Relaxed crystal structures

GaTi2SiN5 (P4/nmm), relaxed in r2SCAN:
{"group": "P4/nmm", "origin": 2, "cell": {"a": 6.339, "c": 4.726}, "sites": [["Ga", "2c", 0.25, 0.25, 0.4214], ["Ti", "4d", 0, 0, 0], ["Si", "2b", 0.75, 0.25, 0.5], ["N", "2c", 0.25, 0.25, 0.8243], ["N", "8i", 0.25, 0.5476, 0.2618]]}

GaTi2SiN5 (P21/c), relaxed in r2SCAN:
{"group": "P2_1/c", "cell": {"a": 11.88, "b": 6.108, "c": 5.249, "beta": 89.86}, "sites": [["N", "4e", -0.0006, 0.1243, 0.2503], ["Ti", "4e", 0.1099, 0.1212, 0.5759], ["Ti", "4e", 0.1138, 0.6273, 0.5811], ["N", "4e", 0.1908, 0.1287, 0.912], ["N", "4e", 0.1836, 0.6229, 0.9157], ["Si", "4e", 0.3448, 0.1284, 0.9146], ["Ga", "4e", 0.3691, 0.6204, 0.9107], ["N", "4e", 0.3828, 0.146, 0.5962], ["N", "4e", 0.3826, 0.6065, 0.5594]]}

GaTi2SiN5 (P21/c), relaxed in r2SCAN:
{"group": "P2_1/c", "cell": {"a": 26.287, "b": 6.005, "c": 5.2, "beta": 92.2}, "sites": [["N", "4e", 0, 0.125, 0.25], ["Ti", "4e", 0.0466, 0.125, 0.5925], ["Ti", "4e", 0.0466, 0.625, 0.5925], ["N", "4e", 0.0928, 0.125, 0.9348], ["N", "4e", 0.0928, 0.625, 0.9348], ["Ti", "4e", 0.1399, 0.125, 0.2771], ["Ti", "4e", 0.1399, 0.625, 0.2771], ["N", "4e", 0.1808, 0.125, 0.6187], ["N", "4e", 0.1808, 0.625, 0.6187], ["Ga", "4e", 0.251, 0.125, 0.6326], ["Ga", "4e", 0.251, 0.6251, 0.6325], ["N", "4e", 0.2829, 0.125, 0.3054], ["N", "4e", 0.2829, 0.625, 0.3054], ["Si", "4e", 0.3494, 0.125, 0.3183], ["Si", "4e", 0.3495, 0.625, 0.3183], ["N", "4e", 0.3674, 0.1252, 0.6551], ["N", "4e", 0.3673, 0.6249, 0.6552], ["N", "4e", 0.5093, 0.0479, 0.078]]}

GaTi2SiN5 (C2221), relaxed in r2SCAN:
{"group": "C222_1", "cell": {"a": 4.211, "b": 20.998, "c": 4.201}, "sites": [["N", "4a", 0.2191, 0, 0], ["Si", "4b", 0, 0.0535, 0.25], ["Ga", "4b", 0, 0.443, 0.25], ["N", "8c", 0.7644, 0.1007, 0.0272], ["Ti", "8c", 0.7455, 0.192, -0.0048], ["N", "8c", 0.258, 0.2028, -0.0098]]}

GaTi2SiN5 (C2/c), relaxed in r2SCAN:
{"group": "C2/c", "cell": {"a": 23.591, "b": 6.096, "c": 5.25, "beta": 91.44}, "sites": [["N", "8f", 0.2505, 0.3712, 0.2544], ["Ti", "8f", 0.3079, 0.3647, 0.578], ["Ti", "8f", 0.3047, 0.8796, 0.5923], ["N", "8f", 0.3462, 0.3671, 0.9278], ["N", "8f", 0.3424, 0.8775, 0.9237], ["Si", "8f", 0.4214, 0.3738, 0.9262], ["Ga", "8f", 0.4544, 0.8532, 0.9287], ["N", "8f", 0.4386, 0.4024, 0.6122], ["N", "8f", 0.4542, 0.8542, 0.5624]]}

GaTi2SiN5 (P21/m), relaxed in r2SCAN:
{"group": "P2_1/m", "cell": {"a": 11.861, "b": 3.025, "c": 5.283, "beta": 87.53}, "sites": [["N", "2e", 0.0029, 0.25, 0.2438], ["Ti", "2e", 0.1124, 0.25, 0.5776], ["Ti", "2e", 0.1113, 0.75, 0.093], ["N", "2e", 0.1937, 0.25, 0.8991], ["N", "2e", 0.182, 0.75, 0.4081], ["Si", "2e", 0.343, 0.25, 0.9025], ["Ga", "2e", 0.4115, 0.75, 0.3891], ["N", "2e", 0.4076, 0.25, 0.6028], ["N", "2e", 0.3782, 0.75, 0.046]]}

GaTi2SiN5 (C2/c), relaxed in r2SCAN:
{"group": "C2/c", "cell": {"a": 24.082, "b": 6.059, "c": 5.228, "beta": 82.9}, "sites": [["N", "8f", 0.2502, 0.373, 0.7485], ["Ti", "8f", 0.3053, 0.3675, 0.3943], ["Ti", "8f", 0.3054, 0.8796, 0.3813], ["N", "8f", 0.3465, 0.3704, 0.0326], ["N", "8f", 0.3417, 0.8743, 0.0292], ["Si", "8f", 0.4214, 0.3741, 0.9812], ["Ga", "8f", 0.4556, 0.8512, 0.9609], ["N", "8f", 0.4396, 0.4033, 0.6561], ["N", "8f", 0.454, 0.855, 0.5953]]}

GaTi2SiN5 (C2/m), relaxed in r2SCAN:
{"group": "C2/m", "cell": {"a": 5.159, "b": 9.094, "c": 24.562, "beta": 90.76}, "sites": [["Ti", "4g", 0, 0.3447, 0], ["N", "4i", 0.3126, 0, 0.047], ["N", "8j", 0.3255, 0.3028, 0.0494], ["Ti", "8j", 0.6432, 0.3412, 0.092], ["N", "4i", 0, 0, 0.1471], ["N", "8j", -0.029, 0.3235, 0.1496], ["Ti", "4i", 0.3059, 0, 0.1966], ["Ti", "8j", 0.2971, 0.3324, 0.194], ["N", "4i", 0.6538, 0, 0.2388], ["N", "8j", 0.6511, 0.3338, 0.2393], ["Ga", "4i", 0.6564, 0, 0.3138], ["Ga", "8j", 0.6557, 0.3332, 0.3141], ["N", "4i", 0.3227, 0, 0.3481], ["N", "8j", 0.3219, 0.3335, 0.3482], ["Si", "4i", 0.3298, 0, 0.4192], ["Si", "8j", 0.3295, 0.3334, 0.4193], ["N", "4i", 0.6655, 0, 0.4384], ["N", "8j", 0.6655, 0.3334, 0.4383]]}

GaTi2SiN5 (I41/amd), relaxed in r2SCAN:
{"group": "I4_1/amd", "origin": 2, "cell": {"a": 5.921, "c": 42.281}, "sites": [["Ti", "8c", 0, 0, 0], ["Ti", "8d", 0, 0, 0.5], ["N", "16h", 0.2498, 0.75, 0.0018], ["N", "16h", 0, 0.9799, 0.0484], ["N", "16h", 0.5, 0.9798, 0.0483], ["Ti", "16h", 0.2504, 0.75, 0.0553], ["Ga", "8e", 0, 0.25, 0.0711], ["Ga", "8e", 0.5, 0.25, 0.071], ["N", "16h", 0.2518, 0.25, 0.1021], ["N", "16h", 0.2534, 0.75, 0.1028], ["Si", "16g", 0.7566, 0.0066, 0.875]]}

GaTi2SiN5 (P2/c), relaxed in r2SCAN:
{"group": "P2/n", "cell": {"a": 5.956, "b": 20.97, "c": 5.963, "beta": 89.83}, "sites": [["Ti", "4g", 0.7512, 0.0021, -0.0093], ["N", "4g", -0.0141, 0.0042, 0.7526], ["N", "4g", 0.745, 0.1003, 0.0034], ["N", "4g", 0.253, 0.095, 0.9734], ["Ti", "4g", 0.0056, 0.1124, 0.7535], ["Si", "2f", 0.75, 0.1433, 0.25], ["Ga", "2e", 0.25, 0.1383, 0.25], ["N", "4g", 0.9886, 0.1965, 0.2395], ["N", "4g", 0.0105, 0.2028, 0.7752], ["Si", "4g", -0.0027, 0.2501, 0.0041], ["Ga", "4g", 0.5103, 0.2499, -0.0105], ["N", "4g", 0.2374, 0.302, 0.0191], ["N", "4g", 0.772, 0.2986, 1.0071], ["Si", "2e", 0.25, 0.3569, 0.25], ["Ga", "2f", 0.25, 0.3598, 0.75], ["Ti", "4g", 0.7512, 0.3883, -0.0051], ["N", "4g", 0.0051, 0.4007, 0.2548], ["N", "4g", 0.9749, 0.4041, 0.7461], ["Ti", "4g", -0.0091, 0.498, 0.248], ["N", "4g", 0.7533, 0.4955, 0.0137]]}

GaTi2SiN5 (P21/c), relaxed in r2SCAN:
{"group": "P2_1/c", "cell": {"a": 25.882, "b": 6.055, "c": 5.216, "beta": 89.61}, "sites": [["N", "4e", 0.0002, 0.125, 0.2507], ["Ti", "4e", 0.047, 0.1251, 0.5833], ["Ti", "4e", 0.0471, 0.6249, 0.5809], ["N", "4e", 0.0941, 0.1259, 0.9133], ["N", "4e", 0.0938, 0.6241, 0.914], ["Ti", "4e", 0.1412, 0.1233, 0.2449], ["Ti", "4e", 0.1417, 0.6265, 0.2455], ["N", "4e", 0.1855, 0.1228, 0.5792], ["N", "4e", 0.1809, 0.626, 0.5766], ["Si", "4e", 0.2517, 0.1303, 0.5745], ["Ga", "4e", 0.2532, 0.62, 0.5718], ["N", "4e", 0.2748, 0.1453, 0.2561], ["N", "4e", 0.2794, 0.6057, 0.2183], ["Ga", "4e", 0.3619, 0.123, 0.2374], ["Si", "4e", 0.3515, 0.6228, 0.2265], ["N", "4e", 0.3749, 0.1062, 0.5857], ["N", "4e", 0.3639, 0.6441, 0.5487], ["N", "4e", 0.4865, 0.0311, 0.0726]]}

GaTi2SiN5 (P-1), no spin, relaxed in r2SCAN:
{"group": "P-1", "cell": {"a": 26.198, "b": 6.016, "c": 5.252, "alpha": 90, "beta": 94.71, "gamma": 89.39}, "sites": [["N", "2i", -0.0001, 0.125, 0.2501], ["N", "2i", -0.0001, 0.625, 0.2501], ["Ti", "2i", 0.0464, 0.1228, 0.6033], ["Ti", "2i", 0.0464, 0.6228, 0.6033], ["Ti", "2i", 0.0469, 0.3728, 0.1021], ["Ti", "2i", 0.0469, 0.8728, 0.1021], ["N", "2i", 0.0932, 0.1207, 0.9533], ["N", "2i", 0.0932, 0.6207, 0.9533], ["N", "2i", 0.093, 0.3707, 0.4555], ["N", "2i", 0.093, 0.8707, 0.4555], ["Ti", "2i", 0.1403, 0.1185, 0.304], ["Ti", "2i", 0.1403, 0.6185, 0.304], ["Ti", "2i", 0.1402, 0.3685, 0.8075], ["Ti", "2i", 0.1402, 0.8685, 0.8075], ["N", "2i", 0.184, 0.1164, 0.6556], ["N", "2i", 0.184, 0.6165, 0.6555], ["N", "2i", 0.1792, 0.3667, 0.1578], ["N", "2i", 0.1792, 0.8666, 0.1578], ["Si", "2i", 0.2497, 0.1135, 0.6883], ["Si", "2i", 0.2497, 0.6133, 0.6884], ["Ga", "2i", 0.2508, 0.3633, 0.1919], ["Ga", "2i", 0.2508, 0.8633, 0.1921], ["N", "2i", 0.2776, 0.1121, 0.393], ["N", "2i", 0.2776, 0.6121, 0.3932], ["N", "2i", 0.2719, 0.3624, 0.8456], ["N", "2i", 0.2719, 0.8623, 0.8456], ["Si", "2i", 0.3496, 0.1087, 0.4089], ["Si", "2i", 0.3496, 0.6088, 0.4092], ["Ga", "2i", 0.3576, 0.3584, 0.8999], ["Ga", "2i", 0.3572, 0.8584, 0.8996], ["N", "2i", 0.3708, 0.1077, 0.7188], ["N", "2i", 0.371, 0.6079, 0.7191], ["N", "2i", 0.3619, 0.3582, 0.2586], ["N", "2i", 0.3618, 0.8581, 0.2584], ["N", "2i", 0.4855, 0.0409, 0.0534], ["N", "2i", 0.5087, 0.4614, 0.5875]]}

GaTi2SiN5 (P-3m1), relaxed in r2SCAN:
{"group": "P-3m1", "cell": {"a": 6.027, "c": 29.184}, "sites": [["Ga", "2c", 0, 0, 0.3152], ["Ga", "6i", 0.1651, 0.8349, 0.2243], ["Ti", "2c", 0, 0, 0.1252], ["Ti", "2d", "1/3", "2/3", 0.9587], ["Ti", "6i", 0.1662, 0.8338, 0.0419], ["Ti", "6i", 0.4989, 0.5011, 0.1258], ["Si", "2d", "1/3", "2/3", 0.7734], ["Si", "6i", 0.4982, 0.5018, 0.3138], ["N", "1a", 0, 0, 0], ["N", "2c", 0, 0, 0.2486], ["N", "2d", "1/3", "2/3", 0.0833], ["N", "2d", "1/3", "2/3", 0.449], ["N", "2d", "1/3", "2/3", 0.4865], ["N", "2d", "1/3", "2/3", 0.6716], ["N", "2d", "1/3", "2/3", 0.8318], ["N", "3e", 0.5, 0, 0], ["N", "6i", 0.1674, 0.8326, 0.9165], ["N", "6i", 0.1675, 0.8325, 0.1609], ["N", "6i", 0.1779, 0.8221, 0.3283], ["N", "6i", 0.4899, 0.5101, 0.7491]]}

GaTi2SiN5 (C2/c), relaxed in r2SCAN:
{"group": "C2/c", "cell": {"a": 48.14, "b": 6.047, "c": 5.246, "beta": 88.51}, "sites": [["Ti", "8f", 0.2547, 0.3867, 0.2394], ["N", "8f", 0.2732, 0.3627, 0.5624], ["N", "8f", 0.2733, 0.8934, 0.6062], ["Ti", "8f", 0.2993, 0.8758, 0.9497], ["N", "8f", 0.3279, 0.3613, 0.2923], ["N", "8f", 0.3241, 0.8908, 0.2474], ["Ti", "8f", 0.347, 0.3824, 0.6184], ["Ti", "8f", 0.3521, 0.8707, 0.6308], ["N", "8f", 0.3726, 0.3736, 0.9393], ["N", "8f", 0.3719, 0.8771, 0.9395], ["Si", "8f", 0.4083, 0.3849, 0.928], ["Ga", "8f", 0.4105, 0.8659, 0.9313], ["N", "8f", 0.4209, 0.3975, 0.6125], ["N", "8f", 0.424, 0.8513, 0.5692], ["Ga", "8f", 0.4771, 0.3548, 0.5746], ["Si", "8f", 0.4613, 0.87, 0.5739], ["N", "8f", 0.478, 0.3535, 0.9388], ["N", "8f", 0.4687, 0.9012, 0.89]]}

GaTi2SiN5 (P-1), relaxed in r2SCAN:
{"group": "P-1", "cell": {"a": 5.231, "b": 6.093, "c": 12.231, "alpha": 76.59, "beta": 89.52, "gamma": 89.88}, "sites": [["Ga", "2i", 0.0831, 0.4524, 0.3596], ["Ga", "2i", 0.4118, 0.3035, 0.5767], ["Ti", "2i", 0.0748, 0.6718, 0.8865], ["Ti", "2i", 0.0889, 0.1762, 0.8904], ["Ti", "2i", 0.4171, 0.5817, 0.1072], ["Ti", "2i", 0.4244, 0.065, 0.1163], ["Si", "2i", 0.0807, 0.9629, 0.3439], ["Si", "2i", 0.4169, 0.7891, 0.6572], ["N", "2i", 0.0595, 0.2909, 0.6074], ["N", "2i", 0.0807, 0.0338, 0.1905], ["N", "2i", 0.0854, 0.5395, 0.1864], ["N", "2i", 0.0997, 0.8236, 0.6242], ["N", "2i", 0.2455, 0.3779, 0.0005], ["N", "2i", 0.2503, 0.8763, 0.9979], ["N", "2i", 0.4006, 0.9693, 0.3758], ["N", "2i", 0.4181, 0.2116, 0.8202], ["N", "2i", 0.4215, 0.7063, 0.808], ["N", "2i", 0.438, 0.4109, 0.4048]]}
